Relaxed structures from a DFT study of the reaction O-ZnEt* + H2O → O-Zn(OH)* + C2H6 (co-reactant's ligand exchange; following O-H* + ZnEt2 → O-ZnEt* + C2H6; the grafted Zn is bonded to one O and two OH of the surface) on hydroxylated β-Ga2O3(010), with 5.8 terminal OH and 5.8 bridging OH per nm²

They can include metastable forms and reference structures, such as a clean host or a free molecule. Learned potentials proposed many of the starting structures, and made any amorphous part.

A slab (C2Ga48H38O89Zn), relaxed in r2SCAN+rVV10 with the first 64 atoms held:
178
Lattice="11.595 0 0 -2.9132 11.8541 0 0 0 27.5" pbc="T T F"
H 0.086 2.013 6
H 5.876 2.017 6.003
H 3.481 5.823 6.08
H 9.279 5.826 6.08
H 0.776 6.104 6.14
H 6.575 6.106 6.142
H 3.143 9.469 6.338
H 8.938 9.467 6.337
O 2.661 6.245 6.366
O 8.458 6.245 6.366
O -0.102 5.953 6.536
O 5.697 5.956 6.538
O 2.764 10.25 6.752
O 8.56 10.249 6.75
O -0.211 1.915 6.909
O 5.583 1.913 6.912
H -0.789 7.461 7.334
H 5.008 7.463 7.335
H 4.661 0.448 7.402
H 10.461 0.448 7.402
H -1.98 11.414 7.382
H 3.818 11.414 7.382
H 4.384 3.201 7.571
H 10.173 3.206 7.567
Ga 0.117 4.928 8.009
Ga 5.914 4.929 8.009
Ga 2.827 6.977 7.999
Ga 8.624 6.977 8
O 1.466 0.061 8.066
O 7.262 0.062 8.067
O -1.32 7.886 8.054
O 4.476 7.888 8.054
O 1.3 11.826 8.138
O 7.098 11.827 8.137
O 1.547 3.789 8.156
O 7.344 3.789 8.156
O 4.306 3.982 8.152
O 10.102 3.982 8.155
O 1.374 8.075 8.206
O 7.172 8.075 8.206
Ga 1.709 9.922 8.244
Ga 7.506 9.922 8.244
Ga 1.116 1.959 8.26
Ga 6.912 1.959 8.261
Ga 2.921 4.041 9.534
Ga 8.717 4.042 9.535
Ga 4.236 1.048 9.644
Ga 10.034 1.049 9.644
O 2.686 2.036 9.598
O 8.483 2.036 9.598
O 0.06 5.902 9.586
O 5.857 5.903 9.587
O 2.857 5.961 9.554
O 8.654 5.961 9.554
Ga -0.03 7.827 9.558
Ga 5.768 7.827 9.558
O 0.17 9.834 9.603
O 5.967 9.835 9.604
Ga -1.381 10.825 9.586
Ga 4.416 10.825 9.586
O 2.834 9.941 9.747
O 8.632 9.941 9.747
O 0.026 1.931 9.768
O 5.823 1.93 9.769
O 9.948 3.972 11.048
O -1.284 7.886 11.048
O 7.336 3.847 11.118
O 1.542 3.857 11.143
O 4.151 3.989 11.057
Ga -0.041 4.843 11.076
Ga 5.766 4.852 11.085
Ga 2.904 7.003 11.072
Ga 8.701 7.015 11.061
O 4.515 7.874 11.062
O 1.333 8.011 11.136
O 7.129 8.013 11.141
O 4.272 0.042 11.184
O 10.07 0.042 11.181
Ga 1.326 1.88 11.22
Ga 7.124 1.869 11.209
Ga 1.549 9.985 11.207
Ga 7.346 9.986 11.214
O -1.398 11.824 11.152
O 4.391 11.812 11.154
O 8.568 2.048 12.637
Ga 8.761 4.042 12.551
Ga 2.99 4.061 12.573
O 0.048 5.905 12.581
O 5.845 5.884 12.604
O 2.825 5.979 12.604
O 8.63 5.959 12.564
Ga -0.111 7.82 12.577
Ga 5.682 7.803 12.602
O 0.091 9.808 12.643
Ga 4.333 1.064 12.718
Ga 10.148 1.064 12.717
O 0.167 1.924 12.744
O 5.948 1.922 12.727
O 2.769 2.078 12.662
O 5.892 9.795 12.655
O 2.715 9.913 12.74
O 8.507 9.961 12.743
Ga -1.477 10.823 12.705
Ga 4.321 10.799 12.698
O 10.075 4.016 13.999
O -1.413 7.856 14.036
O 7.407 3.867 14.105
O 4.248 4.009 14.058
Ga 0.055 4.927 14.119
Ga 5.848 4.875 14.149
Ga 8.624 6.94 14.11
Ga 2.836 7.026 14.125
O 4.469 7.817 14.119
O 7.099 7.971 14.144
O 4.291 0.036 14.245
O 10.042 0.044 14.241
Ga 7.198 1.884 14.207
O 1.593 3.914 14.208
O 1.239 7.951 14.151
Ga 1.437 9.954 14.213
Ga 7.239 9.97 14.229
O 4.357 11.809 14.246
Ga 1.406 1.901 14.257
O -1.411 11.845 14.251
Ga 3.106 4.027 15.537
Ga 8.974 3.974 15.49
O 8.549 2.146 15.615
O 2.801 2.154 15.621
O 8.508 5.836 15.629
O 2.784 5.937 15.631
O -0.012 5.986 15.647
Ga 5.699 7.779 15.619
Ga -0.348 7.882 15.575
O 0.061 9.725 15.574
O 5.837 9.679 15.621
O 0.024 1.945 15.672
O 5.859 2.031 15.685
O 6.001 5.875 15.672
O 2.739 9.839 15.726
O 8.522 10.032 15.733
Ga 4.25 1.049 15.792
Ga 9.99 1.033 15.803
H 7.502 5.858 15.81
Ga -1.381 10.829 15.802
Ga 4.378 10.76 15.778
H -0.044 2.729 16.248
H -0.512 5.492 16.345
H 3.277 6.394 16.353
H 2.198 10.227 16.445
H 7.996 10.515 16.423
H 6.406 1.84 16.465
O 10.273 4.026 16.857
H 8.292 7.724 17.047
O 4.53 7.323 17.117
O -1.389 7.824 17.104
O 3.903 4.233 17.22
O 7.323 7.878 17.174
O 4.471 0.074 17.302
O 4.428 11.682 17.338
O 7.239 11.844 17.277
H 7.27 8.812 17.41
O -1.173 11.523 17.455
Zn 5.471 5.514 17.606
H 0.978 0.188 17.735
H 3.958 3.423 17.735
H 9.927 4.141 17.746
H -1.207 8.574 17.679
H 6.357 11.727 17.668
H 0.67 11.757 17.672
H 3.541 11.757 17.719
H 4.327 7.995 17.773
H 7.54 3.161 17.863
C 7.063 3.383 18.825
H 6.18 2.738 18.883
H 7.616 5.479 18.919
C 6.709 4.868 18.976
H 7.754 3.029 19.6
H 6.295 5.045 19.973

A slab (C2Ga48H38O89Zn), relaxed in r2SCAN+rVV10 with the first 64 atoms held:
178
Lattice="11.595 0 0 -2.9132 11.8541 0 0 0 27.5" pbc="T T F"
H 0.086 2.013 6
H 5.876 2.017 6.003
H 3.481 5.823 6.08
H 9.279 5.826 6.08
H 0.776 6.104 6.14
H 6.575 6.106 6.142
H 3.143 9.469 6.338
H 8.938 9.467 6.337
O 2.661 6.245 6.366
O 8.458 6.245 6.366
O -0.102 5.953 6.536
O 5.697 5.956 6.538
O 2.764 10.25 6.752
O 8.56 10.249 6.75
O -0.211 1.915 6.909
O 5.583 1.913 6.912
H -0.789 7.461 7.334
H 5.008 7.463 7.335
H 4.661 0.448 7.402
H 10.461 0.448 7.402
H -1.98 11.414 7.382
H 3.818 11.414 7.382
H 4.384 3.201 7.571
H 10.173 3.206 7.567
Ga 0.117 4.928 8.009
Ga 5.914 4.929 8.009
Ga 2.827 6.977 7.999
Ga 8.624 6.977 8
O 1.466 0.061 8.066
O 7.262 0.062 8.067
O -1.32 7.886 8.054
O 4.476 7.888 8.054
O 1.3 11.826 8.138
O 7.098 11.827 8.137
O 1.547 3.789 8.156
O 7.344 3.789 8.156
O 4.306 3.982 8.152
O 10.102 3.982 8.155
O 1.374 8.075 8.206
O 7.172 8.075 8.206
Ga 1.709 9.922 8.244
Ga 7.506 9.922 8.244
Ga 1.116 1.959 8.26
Ga 6.912 1.959 8.261
Ga 2.921 4.041 9.534
Ga 8.717 4.042 9.535
Ga 4.236 1.048 9.644
Ga 10.034 1.049 9.644
O 2.686 2.036 9.598
O 8.483 2.036 9.598
O 0.06 5.902 9.586
O 5.857 5.903 9.587
O 2.857 5.961 9.554
O 8.654 5.961 9.554
Ga -0.03 7.827 9.558
Ga 5.768 7.827 9.558
O 0.17 9.834 9.603
O 5.967 9.835 9.604
Ga -1.381 10.825 9.586
Ga 4.416 10.825 9.586
O 2.834 9.941 9.747
O 8.632 9.941 9.747
O 0.026 1.931 9.768
O 5.823 1.93 9.769
O 9.949 3.972 11.047
O -1.284 7.885 11.047
O 7.336 3.848 11.117
O 1.543 3.858 11.143
O 4.15 3.989 11.058
Ga -0.041 4.843 11.077
Ga 5.766 4.851 11.084
Ga 2.904 7.002 11.073
Ga 8.7 7.016 11.06
O 4.515 7.873 11.064
O 1.333 8.011 11.136
O 7.128 8.011 11.141
O 4.272 0.042 11.184
O 10.07 0.043 11.182
Ga 1.326 1.879 11.22
Ga 7.125 1.87 11.209
Ga 1.549 9.985 11.206
Ga 7.344 9.985 11.211
O -1.397 11.824 11.153
O 4.389 11.812 11.153
Ga 8.761 4.043 12.549
O 8.567 2.05 12.635
Ga 2.989 4.062 12.572
O 0.051 5.906 12.581
O 5.845 5.884 12.602
O 2.827 5.981 12.609
O 8.629 5.959 12.564
Ga -0.112 7.82 12.576
Ga 5.68 7.801 12.607
O 0.09 9.807 12.642
O 5.89 9.792 12.648
Ga 4.333 1.067 12.716
Ga 10.148 1.066 12.719
O 0.168 1.925 12.742
O 5.945 1.927 12.726
O 2.767 2.079 12.665
O 2.714 9.911 12.74
O 8.506 9.956 12.738
Ga -1.48 10.822 12.706
Ga 4.32 10.797 12.696
O 10.079 4.016 13.993
O -1.41 7.851 14.035
O 7.405 3.865 14.105
O 4.25 4.011 14.061
Ga 0.054 4.933 14.122
Ga 5.85 4.881 14.148
Ga 8.625 6.94 14.111
Ga 2.84 7.03 14.129
O 4.474 7.813 14.129
O 7.097 7.966 14.148
O 4.286 0.038 14.24
O 10.049 0.042 14.241
Ga 7.195 1.886 14.207
O 1.592 3.919 14.21
O 1.24 7.952 14.157
Ga 1.433 9.957 14.212
Ga 7.231 9.974 14.218
O 4.353 11.814 14.237
Ga 1.4 1.898 14.259
O -1.424 11.839 14.256
Ga 3.099 4.026 15.529
Ga 8.981 3.959 15.484
O 8.556 2.137 15.608
O 2.799 2.157 15.622
O 8.519 5.822 15.621
O 2.788 5.938 15.639
Ga 5.716 7.806 15.636
Ga -0.347 7.89 15.574
O 0.056 9.734 15.568
O 5.827 9.698 15.592
O 0.02 1.947 15.661
O 5.866 2.012 15.704
O 5.998 5.879 15.674
O -0.014 5.991 15.653
O 2.736 9.845 15.728
O 8.526 9.959 15.703
Ga 4.245 1.046 15.789
Ga 9.996 1.014 15.814
H 7.519 5.855 15.808
Ga -1.406 10.817 15.805
Ga 4.373 10.773 15.775
H -0.052 2.729 16.238
H -0.514 5.497 16.351
H 3.27 6.399 16.361
H 2.189 10.228 16.446
H 6.425 1.732 16.453
H 7.991 10.29 16.459
O 10.283 4.021 16.851
H 8.319 7.969 16.997
O 4.557 7.338 17.136
O -1.383 7.861 17.11
O 3.901 4.216 17.226
O 7.347 7.91 17.176
O 10.174 0.016 17.306
O 4.427 0.07 17.305
O 4.381 11.749 17.307
O -1.226 11.497 17.464
Zn 5.429 5.477 17.571
H 3.95 3.397 17.726
H 9.942 4.07 17.748
H -1.178 8.615 17.674
H 3.498 11.746 17.709
H 6.389 11.732 17.708
H 0.621 11.758 17.664
H 0.879 0.079 17.761
H 7.268 7.175 17.801
H 4.384 8.012 17.799
H 7.533 3.23 17.862
C 7.103 3.489 18.836
C 6.746 4.98 18.945
H 7.674 5.565 18.879
H 6.224 2.849 18.956
H 7.827 3.17 19.594
H 6.348 5.19 19.942

A slab (C2Ga48H38O89Zn), relaxed in r2SCAN+rVV10 with the first 64 atoms held:
178
Lattice="11.595 0 0 -2.9132 11.8541 0 0 0 27.5" pbc="T T F"
H 0.086 2.013 6
H 5.876 2.017 6.003
H 3.481 5.823 6.08
H 9.279 5.826 6.08
H 0.776 6.104 6.14
H 6.575 6.106 6.142
H 3.143 9.469 6.338
H 8.938 9.467 6.337
O 2.661 6.245 6.366
O 8.458 6.245 6.366
O -0.102 5.953 6.536
O 5.697 5.956 6.538
O 2.764 10.25 6.752
O 8.56 10.249 6.75
O -0.211 1.915 6.909
O 5.583 1.913 6.912
H -0.789 7.461 7.334
H 5.008 7.463 7.335
H 4.661 0.448 7.402
H 10.461 0.448 7.402
H -1.98 11.414 7.382
H 3.818 11.414 7.382
H 4.384 3.201 7.571
H 10.173 3.206 7.567
Ga 0.117 4.928 8.009
Ga 5.914 4.929 8.009
Ga 2.827 6.977 7.999
Ga 8.624 6.977 8
O 1.466 0.061 8.066
O 7.262 0.062 8.067
O -1.32 7.886 8.054
O 4.476 7.888 8.054
O 1.3 11.826 8.138
O 7.098 11.827 8.137
O 1.547 3.789 8.156
O 7.344 3.789 8.156
O 4.306 3.982 8.152
O 10.102 3.982 8.155
O 1.374 8.075 8.206
O 7.172 8.075 8.206
Ga 1.709 9.922 8.244
Ga 7.506 9.922 8.244
Ga 1.116 1.959 8.26
Ga 6.912 1.959 8.261
Ga 2.921 4.041 9.534
Ga 8.717 4.042 9.535
Ga 4.236 1.048 9.644
Ga 10.034 1.049 9.644
O 2.686 2.036 9.598
O 8.483 2.036 9.598
O 0.06 5.902 9.586
O 5.857 5.903 9.587
O 2.857 5.961 9.554
O 8.654 5.961 9.554
Ga -0.03 7.827 9.558
Ga 5.768 7.827 9.558
O 0.17 9.834 9.603
O 5.967 9.835 9.604
Ga -1.381 10.825 9.586
Ga 4.416 10.825 9.586
O 2.834 9.941 9.747
O 8.632 9.941 9.747
O 0.026 1.931 9.768
O 5.823 1.93 9.769
O 4.511 7.887 11.046
O 1.543 3.851 11.134
O 7.337 3.852 11.13
O 4.154 3.975 11.051
O 9.945 3.983 11.053
Ga -0.035 4.841 11.073
Ga 5.761 4.852 11.087
Ga 2.902 7.012 11.056
Ga 8.7 7.003 11.074
O -1.287 7.878 11.051
O 1.33 8.014 11.141
O 7.131 8.013 11.138
O 4.274 0.042 11.181
O 10.072 0.047 11.185
Ga 1.326 1.876 11.218
Ga 7.126 1.872 11.213
Ga 1.545 9.985 11.208
Ga 7.348 9.991 11.215
O -1.402 11.82 11.152
O 4.389 11.814 11.157
Ga 2.993 4.043 12.568
Ga 8.767 4.053 12.564
O 0.061 5.898 12.579
O 5.833 5.898 12.597
O 2.835 5.964 12.569
O 8.622 5.972 12.597
Ga -0.133 7.815 12.592
Ga 5.69 7.814 12.572
O 0.084 9.808 12.639
O 5.897 9.804 12.643
Ga 4.345 1.067 12.711
Ga 10.146 1.062 12.727
O 0.164 1.924 12.738
O 5.958 1.928 12.739
O 2.772 2.06 12.651
O 8.565 2.052 12.651
O 2.699 9.941 12.748
Ga -1.482 10.823 12.707
Ga 4.319 10.8 12.706
O 8.509 9.945 12.75
O 4.263 4.003 14.042
O 10.068 3.996 14.009
O 4.402 7.91 14.04
O 7.426 3.908 14.147
Ga 0.059 4.885 14.094
Ga 2.827 7.016 14.064
Ga 8.627 6.964 14.148
O -1.364 7.817 14.077
O 4.282 0.047 14.242
Ga 7.21 1.895 14.218
O 1.609 3.885 14.168
Ga 5.858 4.906 14.16
O 1.259 7.967 14.154
O 7.081 7.971 14.15
Ga 1.405 9.972 14.209
Ga 7.241 9.963 14.237
O 10.061 0.037 14.255
Ga 1.405 1.898 14.251
O -1.443 11.841 14.254
O 4.356 11.812 14.257
Ga 3.137 4.02 15.525
Ga 8.954 4.001 15.509
Ga 5.568 7.789 15.525
O 0.017 9.728 15.55
O 2.799 2.156 15.625
O 8.55 2.153 15.623
O 0.084 5.887 15.649
O 2.848 5.934 15.562
O 5.825 5.94 15.624
Ga -0.216 7.838 15.626
O 5.84 9.68 15.595
O 0.025 1.96 15.662
O 5.858 2.039 15.691
O 8.627 5.892 15.683
Ga 9.995 1.04 15.813
Ga 4.247 1.067 15.781
O 2.693 9.925 15.81
O 8.525 9.924 15.776
Ga -1.416 10.821 15.801
Ga 4.397 10.77 15.795
H -0.039 2.74 16.241
H -0.426 5.393 16.338
H 2.348 6.292 16.312
H 9.18 6.395 16.359
H 2.177 10.521 16.429
H 6.402 1.869 16.477
H 7.983 10.367 16.476
H 2.043 8.571 16.779
O 10.257 4.019 16.886
O -1.435 7.553 17.024
O 1.445 7.828 17.035
O 3.856 4.275 17.229
H -1.998 8.316 17.194
O 4.455 0.026 17.261
O 10.188 0.005 17.283
O 4.861 7.578 17.275
O -1.181 11.553 17.433
O 4.468 11.699 17.351
Zn 5.495 5.573 17.523
H 0.644 11.72 17.619
H 0.958 0.19 17.73
H 6.404 11.734 17.693
H 3.903 3.482 17.771
H 9.916 4.032 17.785
H 3.596 11.761 17.762
H 7.525 3.186 17.866
H 1.066 8.034 17.897
H 5.09 8.271 17.901
H 6.097 2.765 18.788
C 6.992 3.398 18.8
C 6.647 4.884 18.953
H 7.57 5.476 18.976
H 7.626 3.017 19.61
H 6.171 5.048 19.925

A slab (C2Ga48H36O88Zn), relaxed in r2SCAN+rVV10 with the first 64 atoms held:
175
Lattice="11.595 0 0 -2.9132 11.8541 0 0 0 27.5" pbc="T T F"
H 0.086 2.013 6
H 5.876 2.017 6.003
H 3.481 5.823 6.08
H 9.279 5.826 6.08
H 0.776 6.104 6.14
H 6.575 6.106 6.142
H 3.143 9.469 6.338
H 8.938 9.467 6.337
O 2.661 6.245 6.366
O 8.458 6.245 6.366
O -0.102 5.953 6.536
O 5.697 5.956 6.538
O 2.764 10.25 6.752
O 8.56 10.249 6.75
O -0.211 1.915 6.909
O 5.583 1.913 6.912
H -0.789 7.461 7.334
H 5.008 7.463 7.335
H 4.661 0.448 7.402
H 10.461 0.448 7.402
H -1.98 11.414 7.382
H 3.818 11.414 7.382
H 4.384 3.201 7.571
H 10.173 3.206 7.567
Ga 0.117 4.928 8.009
Ga 5.914 4.929 8.009
Ga 2.827 6.977 7.999
Ga 8.624 6.977 8
O 1.466 0.061 8.066
O 7.262 0.062 8.067
O -1.32 7.886 8.054
O 4.476 7.888 8.054
O 1.3 11.826 8.138
O 7.098 11.827 8.137
O 1.547 3.789 8.156
O 7.344 3.789 8.156
O 4.306 3.982 8.152
O 10.102 3.982 8.155
O 1.374 8.075 8.206
O 7.172 8.075 8.206
Ga 1.709 9.922 8.244
Ga 7.506 9.922 8.244
Ga 1.116 1.959 8.26
Ga 6.912 1.959 8.261
Ga 2.921 4.041 9.534
Ga 8.717 4.042 9.535
Ga 4.236 1.048 9.644
Ga 10.034 1.049 9.644
O 2.686 2.036 9.598
O 8.483 2.036 9.598
O 0.06 5.902 9.586
O 5.857 5.903 9.587
O 2.857 5.961 9.554
O 8.654 5.961 9.554
Ga -0.03 7.827 9.558
Ga 5.768 7.827 9.558
O 0.17 9.834 9.603
O 5.967 9.835 9.604
Ga -1.381 10.825 9.586
Ga 4.416 10.825 9.586
O 2.834 9.941 9.747
O 8.632 9.941 9.747
O 0.026 1.931 9.768
O 5.823 1.93 9.769
O -1.293 7.882 11.039
O 4.505 7.882 11.043
O 1.544 3.849 11.141
O 7.338 3.847 11.131
O 4.152 3.981 11.052
O 9.946 3.976 11.051
Ga -0.036 4.836 11.07
Ga 5.764 4.848 11.082
Ga 2.899 7.002 11.069
Ga 8.696 7.004 11.07
O 1.329 8.012 11.137
O 7.129 8.014 11.136
O 4.275 0.047 11.186
O 10.073 0.05 11.187
Ga 1.328 1.874 11.223
Ga 7.126 1.87 11.215
Ga 1.546 9.99 11.207
Ga 7.347 9.993 11.214
O -1.399 11.819 11.154
O 4.392 11.815 11.154
Ga 2.999 4.044 12.574
Ga 8.774 4.044 12.565
O 0.047 5.898 12.573
O 5.833 5.897 12.588
O 2.82 5.965 12.593
O 8.616 5.961 12.586
Ga -0.129 7.817 12.564
Ga 5.679 7.814 12.566
O 0.088 9.808 12.644
O 5.894 9.803 12.644
Ga 4.348 1.062 12.726
Ga 10.155 1.06 12.734
O 5.963 1.923 12.745
O 2.775 2.062 12.661
O 8.573 2.051 12.654
O 2.704 9.936 12.738
O 8.505 9.957 12.746
Ga -1.479 10.822 12.711
Ga 4.32 10.802 12.701
O 0.176 1.919 12.752
O 4.279 3.991 14.037
O 10.081 4 14.01
O -1.417 7.851 14.017
O 4.391 7.895 14.031
O 7.439 3.905 14.149
Ga 0.069 4.891 14.094
Ga 5.87 4.897 14.142
Ga 2.811 7.007 14.106
Ga 8.595 6.956 14.13
O 1.231 7.952 14.141
O 7.066 7.974 14.134
Ga 7.217 1.892 14.226
O 1.625 3.906 14.193
Ga 1.432 9.959 14.216
Ga 7.243 9.963 14.238
O 4.285 0.034 14.253
O 10.063 0.034 14.261
Ga 1.421 1.893 14.267
O -1.425 11.828 14.268
O 4.374 11.809 14.252
Ga 3.159 4.022 15.53
Ga 8.975 3.999 15.515
Ga 5.557 7.791 15.509
Ga -0.303 7.851 15.526
O 2.819 2.157 15.624
O 8.563 2.156 15.636
O 2.833 5.944 15.629
O 5.873 5.946 15.601
O 0.093 5.952 15.614
O 0.05 9.698 15.59
O 5.841 9.662 15.617
O 0.032 1.958 15.668
O 5.878 2.011 15.704
O 8.645 5.9 15.671
O 2.745 9.835 15.718
Ga 4.257 1.042 15.807
Ga 10.004 1.034 15.822
O 8.538 9.91 15.752
Ga -1.398 10.805 15.814
Ga 4.387 10.761 15.785
H -0.033 2.741 16.245
H -0.374 5.467 16.336
H 3.315 6.376 16.363
H 9.181 6.403 16.352
H 2.206 10.203 16.449
H 6.433 1.782 16.469
H 8 10.321 16.471
O 10.291 4.041 16.873
O -1.358 7.528 17.018
O 3.987 4.243 17.193
O 4.693 7.415 17.178
O 4.462 0.046 17.305
O 4.416 11.697 17.335
O 7.272 11.843 17.284
H -1.748 8.304 17.43
O -1.205 11.538 17.445
Zn 5.645 5.475 17.479
H 0.913 0.147 17.731
H 3.996 3.46 17.749
H 0.663 11.738 17.68
H 3.527 11.731 17.722
H 6.404 11.716 17.698
H 9.972 4.107 17.778
H 4.558 8.122 17.816
H 8.593 6.063 18.531
H 7.224 3.898 18.631
C 6.799 4.865 18.933
C 7.922 5.816 19.357
H 7.525 6.765 19.724
H 6.165 4.633 19.796
H 8.54 5.399 20.161

A slab (Ga48H32O89Zn), relaxed in r2SCAN+rVV10 with the first 64 atoms held:
170
Lattice="11.595 0 0 -2.9132 11.8541 0 0 0 27.5" pbc="T T F"
H 0.086 2.013 6
H 5.876 2.017 6.003
H 3.481 5.823 6.08
H 9.279 5.826 6.08
H 0.776 6.104 6.14
H 6.575 6.106 6.142
H 3.143 9.469 6.338
H 8.938 9.467 6.337
O 2.661 6.245 6.366
O 8.458 6.245 6.366
O -0.102 5.953 6.536
O 5.697 5.956 6.538
O 2.764 10.25 6.752
O 8.56 10.249 6.75
O -0.211 1.915 6.909
O 5.583 1.913 6.912
H -0.789 7.461 7.334
H 5.008 7.463 7.335
H 4.661 0.448 7.402
H 10.461 0.448 7.402
H -1.98 11.414 7.382
H 3.818 11.414 7.382
H 4.384 3.201 7.571
H 10.173 3.206 7.567
Ga 0.117 4.928 8.009
Ga 5.914 4.929 8.009
Ga 2.827 6.977 7.999
Ga 8.624 6.977 8
O 1.466 0.061 8.066
O 7.262 0.062 8.067
O -1.32 7.886 8.054
O 4.476 7.888 8.054
O 1.3 11.826 8.138
O 7.098 11.827 8.137
O 1.547 3.789 8.156
O 7.344 3.789 8.156
O 4.306 3.982 8.152
O 10.102 3.982 8.155
O 1.374 8.075 8.206
O 7.172 8.075 8.206
Ga 1.709 9.922 8.244
Ga 7.506 9.922 8.244
Ga 1.116 1.959 8.26
Ga 6.912 1.959 8.261
Ga 2.921 4.041 9.534
Ga 8.717 4.042 9.535
Ga 4.236 1.048 9.644
Ga 10.034 1.049 9.644
O 2.686 2.036 9.598
O 8.483 2.036 9.598
O 0.06 5.902 9.586
O 5.857 5.903 9.587
O 2.857 5.961 9.554
O 8.654 5.961 9.554
Ga -0.03 7.827 9.558
Ga 5.768 7.827 9.558
O 0.17 9.834 9.603
O 5.967 9.835 9.604
Ga -1.381 10.825 9.586
Ga 4.416 10.825 9.586
O 2.834 9.941 9.747
O 8.632 9.941 9.747
O 0.026 1.931 9.768
O 5.823 1.93 9.769
O 4.138 3.971 11.048
Ga 5.758 4.819 11.046
O -1.285 7.873 11.047
O 4.502 7.901 11.044
O 7.339 3.841 11.134
O 1.534 3.853 11.133
O 9.937 3.98 11.074
Ga -0.048 4.841 11.074
Ga 2.907 7.004 11.071
Ga 8.695 7.004 11.069
O 1.333 8.01 11.143
O 7.131 8.017 11.133
O 4.273 0.048 11.19
O 10.079 0.044 11.184
Ga 1.324 1.87 11.224
Ga 7.133 1.871 11.216
Ga 1.552 9.993 11.211
Ga 7.354 9.989 11.214
O -1.4 11.816 11.156
O 4.398 11.812 11.156
O 5.825 5.906 12.52
Ga 2.95 4.049 12.558
Ga 8.783 4.043 12.62
O 0.047 5.884 12.592
O 2.837 5.978 12.599
O 8.611 5.964 12.583
Ga -0.105 7.806 12.566
Ga 5.674 7.819 12.568
O 5.905 9.801 12.645
Ga 4.351 1.075 12.728
Ga 10.157 1.055 12.728
O 0.162 1.937 12.749
O 5.976 1.911 12.741
O 8.582 2.046 12.655
O 2.763 2.052 12.657
O 0.103 9.8 12.659
O 2.712 9.935 12.741
O 8.525 9.948 12.743
Ga -1.462 10.822 12.715
Ga 4.33 10.8 12.706
O 4.248 3.968 13.979
Ga 5.856 4.838 14.006
O -1.376 7.837 14.027
O 7.423 3.897 14.144
O 9.989 4.067 14.132
Ga 0.016 4.853 14.105
Ga 2.868 6.991 14.137
Ga 8.631 6.953 14.118
O 4.421 7.915 14.081
O 7.098 7.972 14.122
Ga 7.252 1.87 14.227
O 1.594 3.892 14.172
O 1.273 7.94 14.185
Ga 1.461 9.965 14.227
Ga 7.263 9.967 14.23
O 4.293 0.047 14.263
O 10.086 0.025 14.25
Ga 1.415 1.914 14.27
O -1.415 11.847 14.266
O 4.379 11.793 14.264
O 5.684 5.913 15.415
Ga 3.238 4.017 15.523
Ga 5.699 7.776 15.514
Ga -0.271 7.871 15.53
O 5.839 2.051 15.594
O 8.585 2.125 15.617
O 0.071 9.72 15.593
O 5.873 9.661 15.614
O 0.045 1.967 15.678
O 2.823 2.189 15.655
Ga 8.799 4.032 15.715
O 0.166 5.932 15.661
O 2.764 5.891 15.669
O 8.605 6 15.702
O 2.768 9.842 15.728
O 8.568 9.907 15.747
Ga 10.023 1.031 15.808
Ga 4.263 1.054 15.811
Ga -1.381 10.823 15.809
Ga 4.42 10.755 15.805
H 1.805 5.921 15.911
H -0.083 2.786 16.197
H -0.379 5.423 16.334
H 6.25 2.452 16.373
H 9.155 6.492 16.373
H 2.242 10.182 16.477
H 8.027 10.322 16.461
O 10.356 4.094 16.857
O -1.279 7.553 17.051
O 7.384 4.102 17.2
O 4.213 4.173 17.177
Zn 5.87 5.319 17.199
O 4.493 0.135 17.349
O 7.307 11.846 17.279
O 5.737 7.317 17.389
H -1.639 8.352 17.448
O -1.187 11.555 17.443
O 4.505 11.558 17.418
H 0.933 0.183 17.707
H 4.135 3.389 17.73
H 6.429 11.696 17.668
H 0.694 11.795 17.707
H 3.618 11.799 17.72
H 10.156 4.182 17.792
H 7.549 3.457 17.893
H 5.856 7.982 18.071
